Relaxed surfaces of Ba2OH2 (Ibam)

Miller indices refer to the conventional cell with roughly a = 6.9 Å, b = 10.9 Å, c = 6.7 Å. A slab's termination, or an adsorbate's site, needn't be the most stable one. Unless it was free, the lattice is the bulk crystal's, which may come from another functional.

A (110) slab (12 Ba, 12 H and 6 O atoms), relaxed in r2SCAN:
30
Lattice="6.6346 0 0 3.3173 6.3648 0 0 0 31.0274" pbc="T T F"
Ba 3.317 4.335 7.904
H 1.534 0.146 8.051
H 5.1 0.146 8.051
Ba 6.635 1.864 9.491
O 4.942 3.778 9.645
O 8.327 3.778 9.645
Ba 6.635 5.686 9.874
H 1.685 1.004 11.499
H 4.95 1.004 11.499
Ba 3.317 3.262 11.527
Ba 6.635 1.583 13.69
H 4.969 3.823 13.74
H 8.3 3.823 13.74
Ba 6.635 5.544 15.219
O 1.655 1.055 15.514
O 4.98 1.055 15.514
Ba 3.317 2.931 15.809
Ba 6.635 0.527 17.337
H 4.983 4.652 17.287
H 8.286 4.652 17.287
H 1.685 1.106 19.528
H 4.95 1.106 19.528
Ba 6.635 5.213 19.501
Ba 3.317 2.789 21.154
O 5.01 4.697 21.382
O 8.26 4.697 21.382
Ba 6.635 0.246 21.537
H 1.534 1.964 22.976
H 5.1 1.964 22.976
Ba 6.635 4.14 23.124

A (121) slab (12 Ba, 12 H and 6 O atoms), relaxed in r2SCAN:
30
Lattice="7.1774 0 0 0.2235 9.5495 0 0 0 25.5184" pbc="T T F"
H 0.862 5.865 8.024
H 1.615 1.115 8.743
O 4.856 3.357 8.778
Ba 2.475 3.811 8.85
Ba 6.126 1.463 9.261
Ba 1.99 7.921 9.308
Ba 5.796 5.49 9.565
H 6.383 8.274 9.748
O 3.317 5.913 10
H 0.336 3.394 10.646
H 4.97 1.04 11.594
O 1.738 8.204 11.76
H 5.747 5.783 12.301
Ba 2.984 6.086 12.465
Ba 6.564 8.457 12.591
Ba 2.479 0.718 12.927
Ba 6.059 3.089 13.053
H 3.296 3.392 13.217
O 0.127 0.971 13.759
H 4.073 8.135 13.924
H 1.529 5.781 14.872
O 5.726 3.262 15.519
H 2.66 0.901 15.771
Ba 3.247 3.685 15.953
Ba 7.053 1.254 16.21
Ba 2.917 7.712 16.257
Ba 6.568 5.364 16.668
O 4.187 5.819 16.74
H 0.251 8.06 16.775
H 1.004 3.31 17.494

A (100) slab (16 Ba, 16 H and 8 O atoms), relaxed in r2SCAN:
40
Lattice="6.6346 0 0 0 10.7152 0 0 0 28.6276" pbc="T T F"
Ba 3.317 1.527 7.995
Ba 0 9.189 7.995
O 1.659 0 8.962
O 4.976 0 8.962
H 1.768 3.089 9.294
H 4.867 3.089 9.294
H 1.549 7.626 9.294
H 5.085 7.626 9.294
Ba 0 1.461 10.357
Ba 3.317 9.254 10.357
Ba 3.317 3.959 11.371
Ba 0 6.756 11.371
H 1.644 2.062 12.554
H 4.99 2.062 12.554
H 1.673 8.653 12.554
H 4.961 8.653 12.554
O 1.659 5.358 12.671
O 4.976 5.358 12.671
Ba 0 3.92 13.892
Ba 3.317 6.796 13.892
Ba 3.317 1.438 14.736
Ba 0 9.277 14.736
O 1.659 0 15.957
O 4.976 0 15.957
H 1.673 3.295 16.074
H 4.961 3.295 16.074
H 1.644 7.42 16.074
H 4.99 7.42 16.074
Ba 0 1.399 17.257
Ba 3.317 9.317 17.257
Ba 3.317 3.897 18.271
Ba 0 6.819 18.271
H 1.549 2.268 19.333
H 5.085 2.268 19.333
H 1.768 8.447 19.333
H 4.867 8.447 19.333
O 1.659 5.358 19.666
O 4.976 5.358 19.666
Ba 0 3.831 20.633
Ba 3.317 6.884 20.633

A (010) slab (12 Ba, 12 H and 6 O atoms), relaxed in r2SCAN with the first 14 atoms held:
30
Lattice="6.6346 0 0 0 6.872 0 0 0 30.6572" pbc="T T F"
H 1.659 0 12.042
H 4.976 0 12.042
H 1.659 3.436 13.258
H 4.976 3.436 13.258
Ba 0 1.26 13.905
Ba 3.317 5.612 13.905
O 1.659 0 15.329
O 4.976 0 15.329
Ba 3.317 1.26 16.752
Ba 0 5.612 16.752
H 1.659 3.436 17.4
H 4.976 3.436 17.4
H 1.659 0 18.615
H 4.976 0 18.615
Ba 0 1.968 8.752
Ba 3.317 4.904 8.752
H 1.659 0 8.945
H 4.976 0 8.945
O 1.659 3.436 9.847
O 4.976 3.436 9.847
Ba 3.317 2.053 11.267
Ba 0 4.819 11.267
Ba 0 2.053 19.39
Ba 3.317 4.819 19.39
O 1.659 3.436 20.811
O 4.976 3.436 20.811
H 1.659 0 21.712
H 4.976 0 21.712
Ba 3.317 1.968 21.905
Ba 0 4.904 21.905
